Relaxed structures: P4/mmm TaRu(110) on Cmcm TiSi2(010)

6 cells of TaRu(110) on 7 of TiSi2(010), with [1-1-2] along [10-2]; the film is strained by +2.6% and −1.8% in the plane and −0.7% along its normal. The learned potential PET-MAD placed the film on the substrate, for up to three pairs of terminations. DFT then relaxed up to 6 Å on each side of the interface, with the rest of the substrate held and the rest of the film rigid, and the same atoms of each slab alone.

The interface (36 Ru, 56 Si, 36 Ta and 28 Ti atoms), relaxed in r2SCAN+rVV10:
156
Lattice="3.5224 7.1268 0 -10.5672 3.5634 0 0 0 38.4" pbc="T T F"
Ti -0.003 0.891 7.067
Ti -7.048 4.454 7.067
Ti -3.526 4.454 7.067
Ti -0.003 4.454 7.067
Ti -7.048 8.017 7.067
Ti -3.525 8.017 7.067
Ti -0.003 8.017 7.067
Si -5.287 2.673 7.25
Si -1.764 2.673 7.25
Si -8.809 6.236 7.25
Si -5.287 6.236 7.25
Si -1.764 6.236 7.25
Si 1.758 6.236 7.25
Si -5.287 9.8 7.25
Si -1.762 0.889 8.978
Si -8.807 4.453 8.978
Si -5.284 4.453 8.978
Si -1.762 4.453 8.978
Si 1.76 4.453 8.978
Si -5.284 8.016 8.978
Si -1.762 8.016 8.978
Ti -7.044 2.67 9.646
Ti -3.522 2.67 9.646
Ti 0.001 2.67 9.646
Ti -7.044 6.234 9.646
Ti -3.522 6.234 9.646
Ti 0.001 6.234 9.646
Ti -7.044 9.797 9.646
Si 0 0.891 11.6
Si -5.284 2.673 11.607
Si -1.761 2.673 11.607
Si -7.045 4.454 11.6
Si -3.522 4.454 11.6
Si 0 4.454 11.6
Si -8.806 6.236 11.607
Si -5.284 6.236 11.607
Si -1.761 6.236 11.607
Si 1.761 6.236 11.607
Si -7.045 8.018 11.6
Si -3.522 8.018 11.6
Si 0 8.018 11.6
Si -5.284 9.799 11.607
Ti -1.761 0.891 13.587
Ti -8.806 4.454 13.587
Ti -5.284 4.454 13.587
Ti -1.761 4.454 13.587
Ti 1.761 4.454 13.587
Ti -5.284 8.018 13.587
Ti -1.761 8.018 13.587
Si -7.049 2.667 14.136
Si -3.522 2.675 14.131
Si -3.53 6.231 14.132
Si 0.006 6.231 14.137
Si 0.004 2.679 14.155
Si -7.036 6.245 14.161
Si -7.049 9.8 14.166
Si 0.02 0.897 15.742
Si -7.055 4.457 15.718
Si -3.543 4.461 15.731
Si -3.533 7.986 15.734
Si 0.013 8.008 15.708
Si 0.004 4.479 15.758
Si -7.041 8.024 15.773
Ti -5.305 2.668 16.249
Ti -1.749 2.666 16.302
Ti -1.767 6.23 16.334
Ti -8.797 6.291 16.309
Ti -5.267 9.763 16.316
Ti -5.331 6.224 16.493
Ti 1.796 6.261 16.489
Si -3.548 2.7 18.019
Si -8.824 4.457 18.039
Si -6.987 2.621 18.261
Si -1.65 8.015 18.27
Si -1.929 0.988 18.447
Si -0.095 2.615 18.448
Si 1.616 4.408 18.406
Si -1.884 4.455 18.374
Si -0.048 6.152 18.412
Si -3.494 6.304 18.369
Si -5.188 8.041 18.436
Si -6.832 9.812 18.431
Si -5.244 4.316 18.478
Si -7.317 6.174 18.588
Ta -0.308 4.319 20.409
Ta -3.129 8.159 20.386
Ta -3.757 3.064 20.514
Ru -6.606 3.641 20.463
Ta -9.214 4.749 20.507
Ta -5.549 6.099 20.48
Ta 2.14 6.314 20.465
Ru -0.454 7.374 20.513
Ru -1.259 1.777 20.62
Ru -2.881 5.505 20.572
Ru -8.181 7.277 20.62
Ru -5.788 9.043 20.6
Ru -5.365 1.87 22.614
Ta -7.903 2.972 22.642
Ta -4.641 4.506 22.648
Ta -1.67 6.36 22.615
Ru -0.077 0.038 22.684
Ta -2.628 1.202 22.689
Ta 0.663 2.734 22.655
Ru -1.915 3.775 22.686
Ru -7.207 5.528 22.67
Ru 0.913 5.506 22.656
Ru -4.368 7.282 22.652
Ta -6.964 8.101 22.695
Ru -1.156 1.823 24.847
Ta -3.747 2.972 24.765
Ru -6.444 3.605 24.842
Ta -0.496 4.41 24.791
Ta -9.019 4.712 24.773
Ru -3.029 5.579 24.827
Ta -5.748 6.177 24.8
Ta 2.245 6.359 24.824
Ru -8.326 7.335 24.843
Ru -0.373 7.263 24.837
Ta -3.017 8.158 24.796
Ru -5.645 9.035 24.842
Ta -2.399 1.017 26.991
Ru -5.045 1.906 26.965
Ta -7.682 2.798 26.991
Ta 0.537 2.798 26.991
Ru -10.329 3.688 26.965
Ru -2.11 3.688 26.965
Ta -4.747 4.58 26.991
Ru -7.394 5.47 26.965
Ru 0.825 5.47 26.965
Ta -1.812 6.362 26.991
Ru -4.458 7.251 26.965
Ta -7.095 8.143 26.991
Ru -0.934 1.905 29.064
Ru -6.218 3.687 29.064
Ru -3.283 5.468 29.064
Ru -8.566 7.25 29.064
Ru -0.347 7.25 29.064
Ru -5.631 9.032 29.064
Ta -3.574 2.798 29.193
Ta -8.857 4.58 29.193
Ta -0.638 4.58 29.193
Ta -5.922 6.361 29.193
Ta 2.297 6.361 29.193
Ta -2.987 8.143 29.193
Ru -5.049 1.91 31.147
Ru -10.332 3.691 31.147
Ru -2.113 3.691 31.147
Ru -7.397 5.473 31.147
Ru 0.822 5.473 31.147
Ru -4.462 7.255 31.147
Ta -2.393 1.019 31.342
Ta -7.676 2.8 31.342
Ta 0.543 2.8 31.342
Ta -4.741 4.582 31.342
Ta -1.806 6.364 31.342
Ta -7.089 8.146 31.342

The strained slab of P4/mmm TaRu(110) alone (36 Ru and 36 Ta atoms), relaxed in r2SCAN+rVV10:
72
Lattice="3.5224 7.1268 0 -10.5672 3.5634 0 0 0 24" pbc="T T F"
Ta -3.414 2.602 6.615
Ta -8.699 4.378 6.613
Ta -0.56 4.485 6.584
Ta -5.844 6.268 6.583
Ta 2.227 6.487 6.637
Ta -3.06 8.273 6.639
Ru -0.767 1.9 6.812
Ru -6.046 3.682 6.812
Ru -3.242 5.32 6.793
Ru -8.528 7.098 6.793
Ru -0.546 7.126 6.797
Ru -5.834 8.908 6.796
Ta -2.575 1.086 8.803
Ta 0.745 2.578 8.791
Ta -7.858 2.869 8.803
Ru -1.766 3.702 8.839
Ta -4.538 4.362 8.791
Ru 0.792 5.409 8.796
Ru -7.048 5.484 8.839
Ta -1.906 6.29 8.75
Ru -4.491 7.192 8.796
Ta -7.191 8.07 8.751
Ru -1.773 8.876 8.847
Ru -7.057 10.656 8.847
Ta -3.428 2.636 10.948
Ta -8.711 4.417 10.948
Ta 2.144 6.479 10.948
Ta -3.14 8.261 10.947
Ru -0.715 1.946 11.001
Ru -5.998 3.728 11.002
Ta -0.573 4.546 10.954
Ru -3.239 5.436 10.985
Ta -5.856 6.327 10.954
Ru -0.593 7.126 10.961
Ru -8.523 7.217 10.985
Ru -5.877 8.908 10.961
Ta -2.39 0.991 13.145
Ru -5.036 1.881 13.119
Ta -7.673 2.773 13.145
Ta 0.545 2.773 13.145
Ru -10.32 3.662 13.119
Ru -2.101 3.662 13.119
Ta -4.738 4.555 13.145
Ru -7.385 5.444 13.119
Ru 0.834 5.444 13.119
Ta -1.803 6.336 13.145
Ru -4.449 7.226 13.119
Ta -7.086 8.118 13.145
Ru -0.925 1.88 15.218
Ru -6.209 3.661 15.218
Ru -3.274 5.443 15.218
Ru -8.557 7.225 15.218
Ru -0.338 7.225 15.218
Ru -5.622 9.006 15.218
Ta -3.565 2.773 15.347
Ta -8.849 4.554 15.347
Ta -0.63 4.554 15.347
Ta -5.913 6.336 15.347
Ta 2.306 6.336 15.347
Ta -2.978 8.118 15.347
Ru -5.04 1.884 17.301
Ru -10.324 3.666 17.301
Ru -2.105 3.666 17.301
Ru -7.388 5.448 17.301
Ru 0.831 5.447 17.301
Ru -4.453 7.229 17.301
Ta -2.384 0.993 17.496
Ta -7.667 2.775 17.496
Ta 0.552 2.775 17.496
Ta -4.732 4.557 17.496
Ta -1.797 6.338 17.496
Ta -7.08 8.12 17.496

The interface (36 Ru, 56 Si, 36 Ta and 28 Ti atoms), relaxed in r2SCAN+rVV10:
156
Lattice="3.5224 7.1268 0 -10.5672 3.5634 0 0 0 38.4" pbc="T T F"
Si -1.76 0.889 6.832
Si -8.805 4.452 6.832
Si -5.283 4.452 6.832
Si -1.76 4.452 6.832
Si 1.762 4.452 6.832
Si -5.283 8.015 6.832
Si -1.76 8.015 6.832
Ti -7.045 2.671 7.422
Ti -3.522 2.671 7.422
Ti 0 2.671 7.422
Ti -7.045 6.235 7.422
Ti -3.522 6.235 7.422
Ti 0 6.235 7.422
Ti -7.045 9.798 7.422
Si 0.002 0.893 9.375
Si -5.282 2.675 9.396
Si -1.76 2.675 9.396
Si -7.043 4.457 9.375
Si -3.52 4.457 9.375
Si 0.002 4.457 9.375
Si -8.805 6.238 9.396
Si -5.282 6.238 9.396
Si -1.76 6.238 9.396
Si 1.763 6.238 9.396
Si -7.043 8.02 9.375
Si -3.52 8.02 9.375
Si 0.002 8.02 9.375
Si -5.282 9.802 9.396
Ti -1.761 0.891 11.392
Ti -8.806 4.454 11.392
Ti -5.284 4.454 11.392
Ti -1.761 4.454 11.392
Ti 1.761 4.454 11.392
Ti -5.284 8.018 11.392
Ti -1.761 8.018 11.392
Si -7.045 2.673 11.964
Si -3.522 2.673 11.964
Si 0 2.673 11.964
Si -7.045 6.236 11.964
Si -3.522 6.236 11.964
Si 0 6.236 11.964
Si -7.045 9.799 11.964
Si 0 0.891 13.54
Si -7.045 4.454 13.54
Si -3.522 4.454 13.54
Si 0 4.454 13.54
Si -7.045 8.018 13.54
Si -3.522 8.018 13.54
Si 0 8.018 13.54
Ti -5.282 2.671 14.114
Ti -1.76 2.672 14.116
Ti -8.807 6.232 14.115
Ti -5.285 6.234 14.117
Ti -1.761 6.243 14.115
Ti 1.763 6.233 14.114
Ti -5.284 9.807 14.124
Si -1.756 0.895 16.116
Si -7.04 2.673 16.127
Si -3.522 2.686 16.129
Si 0.002 2.66 16.133
Si 1.739 4.447 16.115
Si -8.794 4.456 16.145
Si -5.279 4.457 16.125
Si -1.768 4.455 16.119
Si -7.039 6.229 16.122
Si -3.517 6.239 16.122
Si 0.007 6.228 16.129
Si -5.293 8.017 16.1
Si -1.746 8.024 16.102
Si -7.052 9.812 16.126
Ti 0.022 8.05 18.049
Ti 0.021 0.895 18.131
Ti -7.002 4.439 18.103
Ti -0.039 4.41 18.063
Ti -3.516 4.489 18.087
Ti -7.079 8.032 18.057
Ti -3.537 8.001 18.061
Si -5.312 6.232 18.684
Si -1.774 6.349 18.724
Si -1.708 2.676 18.816
Si 1.777 6.119 18.765
Si -5.34 9.854 18.777
Si -5.24 2.54 18.928
Si -8.781 6.326 19.011
Ru -3.273 2.809 20.512
Ru -8.23 4.501 20.567
Ta -5.408 4.275 20.728
Ru 1.167 4.641 20.674
Ta -1.582 4.958 20.739
Ru -4.086 6.467 20.696
Ta -6.824 6.988 20.679
Ta 1.149 7.49 20.707
Ru -1.616 7.866 20.661
Ta -3.95 9.075 20.707
Ru -6.939 9.775 20.669
Ta -0.079 2.212 20.794
Ta -3.782 1.864 22.821
Ta -9.067 3.627 22.801
Ta 2.419 5.213 22.828
Ru -0.127 6.335 22.826
Ru -5.369 8.151 22.835
Ru -1.06 0.861 22.931
Ru -6.356 2.731 22.921
Ta -0.921 3.67 22.938
Ru -3.617 4.444 22.896
Ta -6.247 5.551 22.939
Ru -8.877 6.221 22.882
Ta -2.82 6.96 22.871
Ta 0.284 1.98 25.02
Ta -5.006 3.782 25.026
Ta -1.74 5.235 24.99
Ta -7.04 7.033 25
Ta 1.045 7.15 25.007
Ta -4.228 8.943 25.011
Ru -2.501 2.613 25.056
Ru -7.765 4.406 25.062
Ru 0.949 4.58 25.067
Ru -4.338 6.367 25.072
Ru -1.596 8.051 25.058
Ru -6.879 9.825 25.062
Ru -1.043 0.932 27.188
Ta -3.68 1.825 27.214
Ru -6.326 2.714 27.188
Ta -8.963 3.606 27.214
Ta -0.744 3.606 27.214
Ru -3.391 4.496 27.188
Ta -6.028 5.388 27.214
Ta 2.191 5.388 27.214
Ru -8.674 6.277 27.188
Ru -0.455 6.277 27.188
Ta -3.093 7.17 27.214
Ru -5.739 8.059 27.188
Ru -2.215 2.713 29.287
Ru -7.499 4.495 29.287
Ru 0.72 4.495 29.287
Ru -4.564 6.276 29.287
Ru -1.628 8.058 29.287
Ru -6.912 9.84 29.287
Ta 0.429 1.824 29.416
Ta -4.855 3.606 29.416
Ta -1.919 5.388 29.416
Ta -7.203 7.169 29.416
Ta 1.016 7.169 29.416
Ta -4.268 8.951 29.416
Ru -1.046 0.936 31.37
Ru -6.33 2.718 31.37
Ru -3.394 4.499 31.37
Ru -8.678 6.281 31.37
Ru -0.459 6.281 31.37
Ru -5.743 8.063 31.37
Ta -3.674 1.827 31.565
Ta -8.957 3.608 31.565
Ta -0.738 3.608 31.565
Ta -6.022 5.39 31.565
Ta 2.197 5.39 31.565
Ta -3.087 7.172 31.565

The interface (36 Ru, 56 Si, 36 Ta and 28 Ti atoms), relaxed in r2SCAN+rVV10:
156
Lattice="3.5224 7.1268 0 -10.5672 3.5634 0 0 0 38.4" pbc="T T F"
Si -0.004 0.892 6.989
Si -5.285 2.679 7.005
Si -1.763 2.679 7.005
Si -7.049 4.456 6.989
Si -3.527 4.456 6.989
Si -0.004 4.456 6.989
Si -8.808 6.242 7.005
Si -5.285 6.242 7.005
Si -1.763 6.242 7.005
Si 1.759 6.242 7.005
Si -7.049 8.019 6.989
Si -3.527 8.019 6.989
Si -0.004 8.019 6.989
Si -5.285 9.806 7.005
Ti -1.764 0.892 9.019
Ti -8.809 4.455 9.019
Ti -5.286 4.455 9.019
Ti -1.764 4.455 9.019
Ti 1.759 4.455 9.019
Ti -5.286 8.019 9.019
Ti -1.764 8.019 9.019
Si -7.048 2.674 9.506
Si -3.525 2.674 9.506
Si -0.003 2.674 9.506
Si -7.048 6.238 9.506
Si -3.525 6.238 9.506
Si -0.003 6.238 9.506
Si -7.048 9.801 9.506
Si 0 0.89 11.124
Si -7.045 4.454 11.124
Si -3.523 4.454 11.124
Si 0 4.454 11.124
Si -7.045 8.017 11.124
Si -3.523 8.017 11.124
Si 0 8.017 11.124
Ti -5.284 2.673 11.743
Ti -1.761 2.673 11.743
Ti -8.806 6.236 11.743
Ti -5.284 6.236 11.743
Ti -1.761 6.236 11.743
Ti 1.761 6.236 11.743
Ti -5.284 9.799 11.743
Si -1.759 0.885 13.725
Si 0.003 2.67 13.734
Si -8.801 4.447 13.743
Si -1.76 4.466 13.729
Si 1.764 4.456 13.719
Si -7.036 6.228 13.75
Si 0.002 6.252 13.737
Si -5.276 8.009 13.727
Si -1.753 8.026 13.746
Si -7.044 9.791 13.738
Si -7.034 2.674 13.759
Si -3.525 2.687 13.754
Si -5.275 4.448 13.76
Si -3.516 6.236 13.756
Ti -0.015 0.858 15.702
Ti -0.018 4.495 15.661
Ti -7.019 8.011 15.674
Ti -3.548 8.012 15.697
Ti 0.053 8.052 15.685
Ti -7.023 4.431 15.75
Ti -3.499 4.463 15.765
Si -1.714 2.664 16.306
Si -8.828 6.337 16.322
Si -5.297 9.704 16.361
Si -5.268 6.219 16.474
Si 1.747 6.175 16.466
Si -1.718 6.413 16.452
Si -5.285 2.592 16.645
Si -8.834 4.435 17.77
Si -1.591 4.495 17.795
Si -1.771 0.952 18.031
Si -5.312 7.955 18.143
Ti 0.076 2.608 18.323
Si -5.326 4.536 18.297
Ti -7.229 6.3 18.273
Ti -7.166 2.693 18.441
Ti -3.395 2.883 18.437
Ti -0.029 6.378 18.424
Ti -7.077 9.828 18.398
Ti -3.341 6.236 18.477
Si 1.64 4.531 18.734
Si -1.717 8.273 19.008
Ta -8.895 4.009 20.405
Ta -1.015 4.108 20.447
Ru -6.279 8.342 20.499
Ru -0.96 1.466 20.569
Ta -6.176 5.69 20.644
Ru -6.106 3.11 20.706
Ru -3.647 4.8 20.743
Ru -8.775 6.682 20.724
Ta -3.751 7.729 20.665
Ta 1.733 6.081 20.835
Ru -1.089 6.577 20.782
Ta -3.507 1.861 20.898
Ta 0.35 2.21 22.712
Ta -4.437 9.316 22.694
Ru -6.896 10.339 22.713
Ru -2.187 3.174 22.829
Ru 0.292 4.827 22.81
Ru -7.569 4.894 22.812
Ta -2.332 5.83 22.819
Ta -7.545 7.723 22.784
Ta -4.894 3.851 22.851
Ru -4.99 6.597 22.861
Ta 0.869 7.517 22.913
Ru -1.911 8.424 22.94
Ta -3.691 2.022 24.892
Ta -9.014 3.828 24.914
Ta 1.838 5.931 24.91
Ru -0.935 1.406 24.969
Ru -6.324 3.183 25.021
Ta -0.929 3.988 24.973
Ru -3.596 4.865 25.007
Ta -6.27 5.756 24.96
Ru -0.899 6.558 25.015
Ru -8.871 6.652 24.969
Ta -3.462 7.683 24.956
Ru -6.162 8.37 24.975
Ta 0.236 2.2 27.143
Ru -2.41 3.089 27.117
Ta -5.047 3.981 27.143
Ru -7.694 4.871 27.117
Ru 0.525 4.871 27.117
Ta -2.112 5.763 27.143
Ru -4.759 6.653 27.117
Ta -7.396 7.545 27.143
Ta 0.823 7.545 27.143
Ru -1.823 8.434 27.117
Ta -4.46 9.326 27.143
Ru -7.107 10.216 27.117
Ru -1.235 1.306 29.216
Ru -6.518 3.088 29.216
Ru -3.583 4.87 29.216
Ru -8.867 6.652 29.216
Ru -0.648 6.652 29.216
Ru -5.931 8.433 29.216
Ta -3.874 2.199 29.344
Ta -9.158 3.981 29.344
Ta -0.939 3.981 29.344
Ta -6.223 5.763 29.344
Ta 1.996 5.763 29.344
Ta -3.287 7.545 29.344
Ru -2.414 3.093 31.299
Ru -7.697 4.874 31.299
Ru 0.521 4.874 31.299
Ru -4.762 6.656 31.299
Ru -1.827 8.438 31.299
Ru -7.11 10.219 31.299
Ta 0.242 2.202 31.494
Ta -5.041 3.983 31.494
Ta -2.106 5.765 31.494
Ta -7.39 7.547 31.494
Ta 0.829 7.547 31.494
Ta -4.454 9.329 31.494
